Relaxed structures: amorphous SiO2/HfO2 with an oxide layer of 75% Ta and 25% Rb

Each slab has the added oxide between SiO2 below and HfO2 above. Learned potentials melted, quenched and relaxed it. DFT then relaxed only its middle, for up to 12 steps.

A slab (Hf24O112Rb2Si24Ta6), relaxed in r2SCAN:
168
Lattice="10.5 0 0 0 10.5 0 0 0 30" pbc="T T F"
O 4.412 6.795 5.469
O 7.144 5.593 5.57
O 6.762 8.245 5.609
O 9.366 8.758 5.617
O 7.743 0.365 5.803
O 1.712 7.989 5.799
O 1.966 5.513 6.005
Si 6.051 6.814 5.984
O 9.973 4.476 6.052
Si 2.872 6.86 6.19
Si 7.913 9.271 6.198
O 7.751 3.126 6.348
Si 8.308 4.665 6.374
Si 0.274 8.526 6.437
O 5.55 1.588 6.479
Si 7.18 1.645 6.678
Si 0.908 4.649 6.911
O 0.64 10.018 6.928
O 3.124 0.401 7.029
O 1.903 3.441 7.434
Si 4.538 0.977 7.597
O 5.881 6.712 7.596
O 10.245 7.582 7.637
O 8.402 5.485 7.771
O 3.268 7.054 7.767
O 7.734 9.245 7.846
Si 1.796 0.036 7.899
O 4.245 4.676 7.972
O 7.498 1.3 8.256
O 0.429 5.288 8.343
Si 3.195 3.532 8.446
Si 4.544 6.226 8.354
Si 9.655 6.299 8.422
O 5.365 10.351 8.447
O 4.045 2.17 8.555
O 1.057 1.199 8.794
Si 6.973 10.341 8.805
O 2.264 9.379 8.945
O 2.4 3.337 9.905
O 4.703 6.402 9.928
O 9.368 6.885 9.89
Si 1.454 2.02 10.15
O 7.547 9.961 10.267
Si 1.547 9.747 10.462
O 10.375 9.847 10.619
O 0.033 2.378 10.806
O 9.11 4.542 10.823
O 2.113 0.737 10.988
O 7.123 6.337 10.961
Si 8.688 6.072 11.12
Si 5.559 6.136 11.28
Si 8.864 10.037 11.289
O 2.206 8.662 11.446
Si 9.999 3.575 11.762
O 5.317 4.689 11.895
O 8.49 0.908 12.047
O 5.133 7.307 12.316
O 0.83 4.138 12.391
O 8.707 8.913 12.435
O 2.197 6.237 12.531
Rb 5.2 10.357 12.546
O 9.287 6.462 12.571
O 6.393 2.47 12.75
Si 2.037 7.8 12.819
O 9.033 3.167 12.98
Si 7.902 2.026 13.08
O 3.198 3.864 13.319
Si 1.909 4.845 13.349
Si 9.509 7.854 13.394
O 0.602 8.252 13.402
Ta 5.13 3.824 13.651
O 3.258 8.175 13.832
Si 4.666 7.283 13.884
Rb 1.69 1.026 14.432
O 4.652 5.783 14.466
O 7.997 1.436 14.593
O 5.731 8.285 14.616
O 6.672 4.388 14.707
O 4.694 2.342 14.782
O 1.29 5.099 14.799
O 9.038 7.851 14.909
O 10.229 2.896 15.993
O 9.987 10.486 16.058
Ta 9.027 1.551 16.171
O 5.126 0.06 16.279
O 2.56 2.865 16.473
Ta 6.42 5.018 16.467
Ta 5.729 8.827 16.46
Hf 1.265 4.291 16.635
O 3.939 8.032 16.647
Hf 4.254 1.924 16.714
O 1.053 7.671 16.728
Hf 9.709 8.49 16.727
O 6.446 6.884 16.952
O 2.851 5.496 17.148
O 7.482 9.434 17.085
O 5.31 3.683 17.164
O 7.905 4.337 17.218
O 2.728 0.557 17.472
O 7.715 1.654 17.523
Ta 2.625 7.239 17.669
O 8.951 7.341 18.096
O 0.418 5.047 18.293
O 0.057 9.374 18.473
O 0.346 1.584 18.597
O 5.349 1.614 18.62
O 5.529 8.806 18.602
Ta 1.585 0.108 18.839
Hf 6.863 0.044 18.886
Hf 7.04 3.228 18.887
O 6.237 5.255 18.988
O 2.541 8.785 19.049
Hf 7.159 7.187 19.068
O 3.57 6.698 19.437
O 8.722 3.742 19.753
O 7.884 9.095 19.819
O 7.879 1.402 19.939
O 3.436 3.601 19.901
Hf 10.114 5.247 20.065
O 2.886 0.452 20.242
Hf 4.604 5.171 20.22
Hf 9.782 8.518 20.19
Hf 4.273 8.704 20.214
Hf 4.28 1.876 20.337
Hf 9.806 1.957 20.257
O 8.545 6.637 20.394
O 5.529 10.435 20.634
O 5.87 3.372 20.692
O 0.591 7.018 20.659
O 5.677 7.158 20.723
O 0.252 10.474 20.697
O 0.521 3.513 20.775
O 9.808 1.748 22.344
O 9.807 5.247 22.344
O 9.807 8.747 22.344
O 4.554 1.749 22.368
O 4.554 5.248 22.367
O 4.553 8.748 22.368
O 1.836 1.741 22.553
O 7.081 1.75 22.552
O 1.835 5.243 22.55
O 7.081 5.248 22.552
O 1.836 8.744 22.553
O 7.079 8.749 22.554
Hf 5.966 -0.001 22.849
Hf 0.722 3.492 22.829
Hf 5.966 3.498 22.85
Hf 0.721 6.994 22.829
Hf 5.966 6.997 22.849
Hf 0.722 10.493 22.832
Hf 8.559 1.748 23.932
Hf 3.301 5.242 23.949
Hf 8.559 5.246 23.931
Hf 8.557 8.747 23.931
Hf 3.302 1.742 23.951
Hf 3.302 8.742 23.951
O 4.597 3.496 24.325
O 9.852 3.494 24.3
O 4.597 6.994 24.324
O 9.851 6.998 24.298
O 4.597 10.496 24.323
O 9.849 10.497 24.299
O 7.41 0 24.366
O 2.154 3.493 24.367
O 7.412 3.499 24.368
O 2.154 6.992 24.367
O 7.412 6.997 24.366
O 2.153 10.492 24.372

A slab (Hf24O112Rb2Si24Ta6), relaxed in r2SCAN:
168
Lattice="10.5 0 0 0 10.5 0 0 0 30" pbc="T T F"
O 4.008 6.889 5.424
O 0.987 2.714 5.562
O 1.86 5.415 5.551
O 1.375 8.033 5.608
O 0.278 0.039 5.755
O 5.607 4.732 5.795
O 6.736 7.254 5.809
Si 2.464 6.873 6.021
O 9.162 8.438 5.962
O 5.872 1.86 6.145
Si 5.41 6.345 6.119
Si 0.933 4.253 6.184
O 9.908 4.815 6.289
Si 0.179 8.973 6.261
Si 1.073 1.298 6.414
O 6.916 9.828 6.408
O 2.594 0.757 6.635
Si 6.163 3.413 6.612
O 7.766 3.491 6.63
Si 7.649 8.38 6.6
Si 6.219 0.589 7.142
Si 8.824 4.387 7.43
O 2.664 7.051 7.641
O 1.383 4.031 7.713
O 5.21 6.527 7.717
O 4.829 0.07 7.838
O 0.527 1.597 7.944
O 0.377 8.959 7.86
Si 3.307 0.58 8.09
O 5.564 3.476 8.113
O 8.032 5.595 8.11
O 7.77 8.082 8.21
O 7.292 1.156 8.255
Si 3.836 6.4 8.568
O 3.392 2.081 8.713
Si 0.557 3.048 8.692
O 9.531 3.603 8.67
O 3.46 4.846 8.691
Si 4.21 3.451 8.976
Si 8.054 6.819 9.146
O 2.446 10.055 9.052
Si 1.017 9.377 9.282
Si 6.886 1.138 9.885
O 9.389 7.07 10.019
O 1.061 2.998 10.247
O 3.934 6.649 10.183
O 1.296 8.065 10.185
O 0.068 10.315 10.192
O 5.401 0.938 10.282
O 6.908 6.531 10.252
O 0.966 5.497 10.431
O 4.64 3.915 10.536
O 7.928 10.484 10.459
O 7.427 2.518 10.655
Si 0.319 6.94 10.757
Si 9.344 0.068 11.193
O 9.378 4.099 11.242
Si 0.487 4.172 11.245
Si 4.22 5.359 11.178
Si 8.54 2.821 11.756
Si 6.762 6.74 11.828
O 9.509 1.52 11.917
O 5.288 6.158 12.197
O 6.834 8.295 12.209
O 0.237 6.974 12.383
O 9.266 9.415 12.361
O 3.344 4.9 12.465
Rb 4.527 1.658 12.629
O 0.83 4.303 12.824
O 7.73 5.849 12.762
Si 7.866 9.112 13.118
O 8.004 3.251 13.246
O 7.334 0.002 13.81
Si 7.451 4.651 13.845
Ta 0.844 5.961 13.89
O 5.859 4.363 14.084
Ta 4.267 5.476 14.135
O 2.533 6.559 14.215
O 8.07 8.327 14.549
O 5.051 6.921 14.988
O 8.084 5.171 15.239
O 10.384 6.921 15.17
O 4.176 1.458 15.495
O 0.911 4.601 15.465
Ta 8.052 10.178 15.612
O 3.704 4.575 15.694
O 9.387 0.899 15.923
Hf 8.643 6.926 16.111
O 4.236 9.244 16.32
O 9.119 8.973 16.662
O 1.801 0.196 16.783
Ta 3.676 0.45 16.834
Ta 2.097 4.665 16.818
O 6.787 0.104 16.879
Rb 6.443 3.25 16.919
Hf 4.724 7.453 16.888
O 6.801 7.317 16.976
O 2.857 6.526 17.333
O 2.254 2.918 17.385
Hf 10.474 10.498 17.443
O 8.835 6.377 18.124
O 4.845 1.038 18.328
O 0.955 5.166 18.476
O 5.419 5.81 18.496
O 0.125 1.652 18.608
O 0.323 8.743 18.564
O 5.479 8.512 18.66
O 8.821 0.02 18.903
Hf 1.688 7.242 18.933
O 2.867 8.868 18.945
Hf 6.729 10.316 18.899
Ta 7.015 6.913 18.989
O 8.739 3.51 19.191
Hf 1.665 2.734 19.346
O 3.412 3.762 19.565
Hf 9.608 5.119 19.826
O 7.691 8.573 19.771
O 7.078 1.496 19.872
O 2.726 1.289 20.041
Hf 9.122 1.772 20.085
Hf 4.613 1.843 20.221
Hf 9.66 8.904 20.208
Hf 4.513 5.231 20.269
O 7.796 5.813 20.268
O 3.055 6.725 20.315
Hf 4.227 8.574 20.289
O 0.178 7.053 20.535
O 0.297 3.469 20.701
O 5.592 7.045 20.745
O 5.298 10.357 20.67
O 10.469 0.078 20.817
O 5.576 3.568 20.799
O 4.26 1.749 22.392
O 9.51 1.752 22.38
O 4.259 5.248 22.392
O 9.513 5.254 22.377
O 4.256 8.756 22.392
O 9.51 8.763 22.377
O 1.541 1.753 22.583
O 6.788 1.75 22.585
O 1.542 5.25 22.579
O 6.788 5.253 22.578
O 1.539 8.755 22.585
O 6.785 8.753 22.579
Hf 0.425 0.005 22.865
Hf 5.671 0.002 22.875
Hf 0.427 3.501 22.862
Hf 5.674 3.501 22.872
Hf 0.429 7.002 22.861
Hf 5.673 7.002 22.872
Hf 3.011 1.75 23.977
Hf 8.265 1.751 23.968
Hf 3.01 5.248 23.976
Hf 8.264 5.253 23.962
Hf 3.009 8.752 23.978
Hf 8.262 8.753 23.964
O 9.559 0.005 24.34
O 4.308 3.497 24.348
O 9.558 3.504 24.333
O 4.308 7 24.348
O 9.56 7.005 24.33
O 1.863 0.003 24.399
O 4.307 0.001 24.353
O 7.117 0 24.397
O 1.863 3.502 24.399
O 7.118 3.506 24.393
O 1.866 6.999 24.393
O 7.119 7.004 24.392

A slab (Hf24O112Rb2Si24Ta6), relaxed in r2SCAN:
168
Lattice="10.5 0 0 0 10.5 0 0 0 30" pbc="T T F"
O 7.545 0.778 5.326
O 10.329 0.141 5.442
O 1.851 8.677 5.554
O 4.796 1.503 5.67
O 2.276 0.732 5.82
O 6.737 3.185 5.838
O 2.401 5.958 5.771
O 8.548 8.969 6.049
Si 8.825 0.057 6.054
Si 6.364 1.635 6.083
O 4.416 7.71 6.055
Si 1.202 10.078 6.147
O 6.147 5.694 6.25
Si 2.773 7.508 6.207
O 2.776 3.269 6.33
Si 3.366 1.736 6.436
Si 2.027 4.667 6.739
O 0.393 4.509 6.786
Si 6.69 4.343 6.95
O 9.346 6.672 6.99
Si 5.548 6.995 7.011
Si 8.456 7.984 7.315
O 8.212 4.478 7.493
O 6.854 7.806 7.523
O 8.913 0.657 7.586
Si 9.656 5.201 7.601
O 6.475 1.238 7.665
O 0.888 9.844 7.738
O 2.497 7.604 7.806
O 3.584 1.217 7.952
O 5.593 3.934 8.092
O 2.55 5.073 8.227
O 4.798 6.534 8.371
Si 7.773 1.135 8.648
O 9.142 8.653 8.619
Si 3.217 6.475 8.717
Si 0.05 9.358 9.04
O 10.115 5.268 9.149
O 8.362 2.522 9.234
Si 4.104 0.585 9.369
O 4.551 9.618 9.46
Si 5.35 3.366 9.638
O 7.454 0.098 9.805
O 5.19 1.791 9.86
O 10.026 0.04 10.126
O 0.83 8.394 10.115
O 3.988 4.032 10.242
O 3.131 6.703 10.302
O 2.807 0.903 10.425
Si 8.093 3.054 10.731
O 6.623 3.75 10.671
Si 10.418 5.063 10.7
Si 8.607 0.201 10.916
O 1.367 4.363 11.071
O 9.214 4.107 11.264
Si 2.947 4.034 11.471
O 10.257 6.46 11.513
O 8.374 1.703 11.64
Si 0.617 7.845 11.628
Si 3.326 6.82 11.882
Si 2.711 1.05 11.997
O 8.222 9.625 12.035
O 2.995 2.655 12.347
O 3.476 5.275 12.435
O 1.958 7.437 12.421
O 1.207 0.831 12.586
O 4.436 7.77 12.584
O 0.075 8.923 12.7
O 3.585 10.443 12.839
Si 4.439 9.196 13.414
O 5.97 9.623 13.463
Si 0.433 10.263 13.536
Rb 10.43 3.223 13.622
Ta 7.766 10.129 13.816
O 9.54 0.468 13.936
Rb 5.654 5.575 14.542
O 7.12 1.184 14.718
O 1.229 10.039 14.929
O 4.029 8.834 14.98
O 8.129 8.781 15.024
O 5.196 2.951 15.757
O 8.035 3.397 16.049
O 0.207 2.094 16.075
Ta 6.755 1.985 16.392
Hf 0.943 0.26 16.715
O 2.659 4.556 16.868
O 5.995 7.984 16.923
Ta 4.187 8.54 16.863
O 6.486 0.033 17.038
O 10.217 4.937 16.964
Hf 7.884 8.851 17.006
Hf 3.83 3.004 17.234
Ta 9.606 3.115 17.198
O 3.398 6.94 17.192
O 9.668 10.024 17.248
O 2.598 9.599 17.389
O 2.615 1.507 17.607
O 8.677 7.111 17.706
O 8.273 1.718 17.805
O 5.6 2.142 18.086
Ta 2.547 5.637 18.48
O 0.085 2.168 18.649
Ta 9.774 5.9 18.596
O 0.994 7.089 18.753
O 8.656 4.302 18.887
O 4.57 9.271 18.88
O 3.879 4.129 18.953
Hf 6.118 0.35 19.116
O 7.801 9.456 19.055
O 0.994 4.7 19.204
Hf 2.819 0.169 19.313
O 0.792 10.063 19.281
Hf 9.364 0.575 19.377
O 3.414 6.624 19.877
O 4.527 1.083 20.117
O 7.455 1.346 20.169
O 9.487 7.029 20.299
O 2.271 1.779 20.403
O 6.254 6.985 20.427
Hf 0.695 8.381 20.431
Hf 0.784 3.129 20.572
Hf 7.989 3.225 20.645
Hf 4.588 8.028 20.62
Hf 4.17 3.031 20.666
Hf 7.788 8.161 20.663
O 9.697 1.834 20.902
O 2.631 9.206 20.908
O 6.072 3.857 21.029
O 9.56 9.503 21.036
O 6.123 9.503 21.074
O 2.585 4.164 21.21
O 9.627 4.335 21.198
O 0.851 3.034 22.744
O 4.352 3.034 22.741
O 7.855 3.036 22.739
O 0.844 8.285 22.736
O 4.353 8.284 22.736
O 7.863 8.286 22.736
O 0.852 0.312 22.93
O 4.353 0.309 22.932
O 7.854 0.312 22.927
O 0.85 5.56 22.932
O 4.351 5.559 22.933
O 7.852 5.562 22.928
Hf 2.599 4.445 23.226
Hf 6.102 4.446 23.223
Hf 9.6 4.443 23.224
Hf 2.6 9.698 23.219
Hf 6.105 9.697 23.218
Hf 9.603 9.693 23.221
Hf 0.851 1.778 24.326
Hf 4.353 1.781 24.323
Hf 7.854 1.779 24.321
Hf 0.849 7.032 24.32
Hf 4.352 7.031 24.319
Hf 7.854 7.031 24.319
O 2.602 0.632 24.747
O 6.104 0.632 24.746
O 9.602 0.628 24.748
O 2.602 3.074 24.699
O 6.104 3.073 24.694
O 9.598 3.071 24.697
O 2.6 5.885 24.748
O 6.102 5.884 24.746
O 9.599 5.88 24.748
O 2.598 8.325 24.687
O 6.105 8.324 24.688
O 9.603 8.323 24.699

A slab (Hf24O112Rb2Si24Ta6), relaxed in r2SCAN:
168
Lattice="10.5 0 0 0 10.5 0 0 0 30" pbc="T T F"
O 3.939 5.173 5.521
O 6.318 6.711 5.498
O 8.316 8.392 5.677
O 9.181 1.003 5.819
O 1.421 1.264 5.752
O 1.202 4.577 5.817
O 3.978 0.631 5.953
O 8.992 4.563 6.015
O 10.44 6.802 6.024
O 5.67 9.144 5.985
O 0.269 9.429 5.953
O 6.534 1.057 6.177
Si 5.37 5.598 6.19
Si 0.126 0.5 6.336
O 6.305 4.277 6.346
Si 6.825 8.054 6.26
Si 2.709 4.539 6.409
Si 9.786 8.22 6.383
Si 10.389 5.257 6.497
Si 5.329 0.082 6.628
Si 2.78 1.459 6.621
O 3.137 3.019 6.706
Si 7.97 1.132 6.9
Si 7.769 4.099 7.005
O 8.038 2.604 7.535
O 4.993 6.322 7.591
O 2.613 5.385 7.793
O 0.086 0.824 7.948
O 7.034 8.044 7.889
O 9.595 8.329 7.999
O 8.042 10.459 8.012
O 2.591 0.856 8.122
O 10.423 5.112 8.132
O 5.168 0.045 8.251
O 7.86 4.992 8.354
Si 3.793 6.082 8.634
Si 8.206 8.943 8.577
Si 1.27 0.757 9.049
Si 9.235 4.966 9.224
O 3.187 7.391 9.368
Si 5.002 0.256 9.811
O 4.552 5.184 9.754
O 1.135 9.785 9.761
O 9.168 6.318 10.117
O 4.339 1.689 10.239
O 1.299 1.835 10.234
O 9.441 3.716 10.238
O 8.188 9 10.212
O 4.323 9.434 10.413
O 6.457 0.284 10.458
Si 3.578 8.065 10.807
Si 4.88 5.408 11.329
Si 1.034 9.248 11.29
Si 7.235 9.703 11.367
Si 9.538 6.712 11.636
O 0.077 7.978 11.558
Si 4.31 2.393 11.709
O 4.155 6.834 11.698
O 2.427 8.626 11.768
Si 1.337 1.638 11.863
Si 9.576 3.685 11.871
O 4.283 3.999 11.907
O 6.36 5.715 11.901
O 0.777 0.116 12.177
O 6.333 8.635 12.186
O 9.908 5.235 12.305
O 7.91 0.29 12.432
O 2.888 1.862 12.358
O 0.317 2.767 12.4
O 8.209 2.98 12.442
O 5.671 1.908 12.485
O 8.44 7.392 12.569
Si 7.257 1.735 12.907
Ta 6.691 7.035 13.36
O 7.92 5.924 14.438
O 5.276 6.031 14.358
Rb 9.743 9.251 14.434
O 7.149 1.713 14.525
O 6.705 8.461 14.862
O 1.743 0.955 15.014
Rb 4.288 1.624 14.993
O 9.642 1.768 15.662
O 6.713 3.964 16.061
Ta 7.909 2.305 16.192
Ta 5.029 5.452 16.158
Ta 8.13 5.552 16.249
Ta 0.845 1.238 16.501
O 3.973 3.899 16.521
O 5.004 10.094 16.64
O 7.767 0.025 16.713
O 9.114 3.865 16.657
O 6.584 6.677 16.711
O 3.903 6.786 16.694
Ta 6.512 9.021 16.66
O 9.367 6.809 16.761
O 0.142 10.117 16.894
O 2.333 1.442 17.902
O 7.619 2.176 18.097
O 7.877 8.568 18.25
O 10.235 1.772 18.421
O 5.226 5.174 18.39
O 7.91 5.233 18.443
O 5.364 8.578 18.443
O 4.96 1.731 18.524
O 2.765 8.716 18.453
Hf 9.218 10.231 18.47
Hf 3.885 3.543 18.564
O 10.433 5.168 18.643
O 2.71 5.255 18.554
Hf 3.957 10.389 18.6
O 10.358 8.587 18.736
Hf 3.821 6.965 18.755
Hf 9.15 3.557 18.853
Hf 9.235 6.893 18.855
O 7.659 0.06 19.852
Hf 1.218 1.64 19.937
Hf 6.457 1.767 19.923
O 2.417 3.271 19.983
Hf 1.352 5.18 20.037
Hf 6.519 5.224 19.995
Hf 1.382 8.742 20.026
Hf 6.615 8.705 20.02
O 2.482 0.051 20.122
O 7.679 3.444 20.27
O 2.431 6.994 20.285
O 7.711 6.977 20.267
O 5.14 3.522 20.375
O 5.166 6.925 20.414
O 5.16 10.384 20.356
O 10.392 10.481 20.362
O 10.427 3.389 20.475
O 10.456 6.872 20.515
O 1.06 1.683 22.1
O 6.31 1.684 22.102
O 1.06 5.193 22.098
O 6.31 5.189 22.102
O 1.062 8.691 22.099
O 6.311 8.69 22.102
O 3.783 1.694 22.296
O 9.032 1.694 22.296
O 3.783 5.193 22.297
O 9.031 5.193 22.294
O 3.783 8.692 22.295
O 9.034 8.691 22.295
Hf 4.897 3.443 22.588
Hf 10.146 3.444 22.585
Hf 4.898 6.944 22.585
Hf 10.148 6.943 22.583
Hf 4.898 10.443 22.585
Hf 10.148 10.443 22.583
Hf 2.312 1.69 23.684
Hf 7.563 1.69 23.686
Hf 2.312 5.192 23.684
Hf 7.563 5.192 23.686
Hf 2.312 8.691 23.684
Hf 7.564 8.691 23.685
O 1.02 3.444 24.054
O 3.46 3.442 24.112
O 6.27 3.442 24.06
O 8.711 3.444 24.112
O 1.019 6.944 24.056
O 3.46 6.942 24.11
O 6.27 6.946 24.058
O 8.711 6.94 24.11
O 1.019 10.443 24.056
O 3.46 10.442 24.109
O 6.27 10.443 24.058
O 8.711 10.442 24.108

A slab (Hf24O112Rb2Si24Ta6), relaxed in r2SCAN:
168
Lattice="10.5 0 0 0 10.5 0 0 0 30" pbc="T T F"
O 1.486 5.811 5.345
O 1.448 0.438 5.639
O 2.027 2.975 5.601
O 0.643 8.482 5.701
O 9.312 0.175 6.02
O 3.98 1.221 6.016
O 10.128 4.132 6.098
Si 1.259 4.335 6.058
O 6.756 0.891 6.182
Si 2.407 1.551 6.335
Si 1.515 7.2 6.254
O 5.111 9.277 6.262
Si 0.287 9.986 6.261
O 3.102 7.544 6.468
Si 5.26 0.381 6.587
Si 8.188 0.898 6.994
Si 4.492 8.036 7.146
O 8.543 2.497 7.321
O 7.865 5.227 7.274
O 5.612 6.841 7.341
Si 9.067 4.085 7.353
O 1.867 4.511 7.561
O 0.76 6.857 7.66
O 0.387 9.993 7.884
O 2.063 1.444 7.965
Si 6.961 6.324 8.14
O 5.217 0.581 8.188
O 8.077 10.421 8.339
Si 0.943 5.465 8.481
O 10.018 4.666 8.604
O 7.754 7.709 8.573
O 4.125 8.691 8.603
Si 0.948 0.635 8.885
Si 7.725 9.171 9.297
Si 4.861 9.972 9.296
O 10.377 1.726 9.472
O 6.768 5.418 9.51
O 6.236 9.346 9.899
O 1.285 5.868 9.976
O 1.448 10.228 10.13
O 4.007 0.087 10.489
O 8.927 3.825 10.493
O 8.75 9.305 10.53
Si 9.86 2.549 10.773
Si 7.59 4.744 10.751
O 5.841 1.344 11.422
O 8.655 1.51 11.469
O 6.721 3.64 11.532
Si 1.295 6.252 11.554
O 1.622 7.864 11.598
Si 1.415 9.519 11.617
O 3.28 2.4 11.729
O 0.643 2.925 11.677
O 7.978 5.995 11.698
Si 4.233 1.024 11.83
Si 8.916 10.179 11.904
O 2.304 5.028 12.039
Si 7.056 2.124 12.062
O 10.481 10.031 12.22
Si 2.115 3.407 12.292
O 10.446 6.061 12.441
O 2.587 10.195 12.498
Rb 6.11 8.038 12.784
Si 8.947 5.843 13.025
O 7.842 10.058 12.994
O 4.554 0.579 13.36
O 8.73 4.319 13.55
O 7.254 2.215 13.651
O 2.057 3.309 13.89
O 8.383 6.811 14.157
Si 7.643 3.554 14.504
O 1.512 9.227 14.495
Ta 3.312 10.006 14.459
O 4.193 8.412 14.611
O 6.236 4.308 14.826
O 2.807 1.317 15.415
Si 2.306 2.882 15.413
O 9.615 8.511 15.747
Rb 7.968 0.29 15.782
O 8.401 3.091 15.844
O 5.01 10.498 15.868
O 6.745 8.227 15.968
O 3.679 3.486 16.119
Ta 8.302 7.206 16.119
O 0.911 3.164 16.19
Ta 0.945 8.717 16.23
O 9.528 5.534 16.293
O 4.399 6.302 16.365
Ta 5.349 4.745 16.506
O 2.927 9.46 16.626
Hf 4.751 8.32 16.741
O 6.977 5.797 16.761
Ta 4.341 1.393 16.917
Ta 9.798 3.863 17.034
O 5.856 2.546 17.125
O 1.37 7.085 17.05
O 0.599 10.075 17.389
O 2.698 1.629 17.973
O 9.245 2.296 18.231
O 8.665 7.514 18.183
O 5.872 7.883 18.436
O 4.668 0.296 18.454
O 0.482 4.436 18.496
O 5.672 4.687 18.451
O 8.366 4.606 18.584
O 3.409 8.047 18.575
O 2.956 4.686 18.792
Hf 2.242 10.051 18.766
Hf 7.122 2.867 18.869
Hf 7.065 6.323 18.908
Hf 1.926 6.536 18.947
Hf 1.772 2.89 19.268
O 7.22 1.007 19.4
O 1.014 8.519 19.466
O 0.953 0.881 19.632
Hf 9.509 1.265 20.104
Hf 9.68 8.038 20.073
O 5.603 2.868 20.206
Hf 4.416 4.601 20.209
Hf 9.693 4.631 20.222
O 0.389 6.276 20.249
Hf 4.683 8.063 20.228
Hf 5.311 0.726 20.383
O 5.712 6.252 20.445
O 8.992 9.843 20.538
O 0.29 2.995 20.608
O 8.361 6.398 20.592
O 3.369 9.916 20.559
O 3.1 2.959 20.696
O 8.297 2.999 20.671
O 3.181 6.443 20.657
O 6.004 9.492 20.719
O 4.341 1.116 22.317
O 9.588 1.126 22.305
O 4.345 4.619 22.315
O 9.59 4.623 22.309
O 4.345 8.111 22.32
O 9.592 8.12 22.31
O 1.814 1.111 22.501
O 7.061 1.126 22.509
O 1.815 4.611 22.503
O 7.063 4.628 22.514
O 1.819 8.11 22.508
O 7.063 8.123 22.512
Hf 2.931 2.863 22.794
Hf 8.176 2.876 22.794
Hf 2.933 6.359 22.798
Hf 8.178 6.375 22.798
Hf 2.931 9.862 22.799
Hf 8.176 9.875 22.792
Hf 0.341 1.114 23.889
Hf 5.593 1.121 23.903
Hf 0.342 4.612 23.892
Hf 5.592 4.621 23.905
Hf 0.343 8.112 23.894
Hf 5.594 8.119 23.907
O 1.49 2.86 24.316
O 4.298 2.871 24.272
O 6.741 2.873 24.325
O 9.549 2.871 24.265
O 1.488 6.359 24.317
O 4.295 6.363 24.28
O 6.74 6.375 24.331
O 9.547 6.37 24.271
O 1.486 9.861 24.317
O 4.295 9.868 24.278
O 6.738 9.873 24.322
O 9.545 9.875 24.263
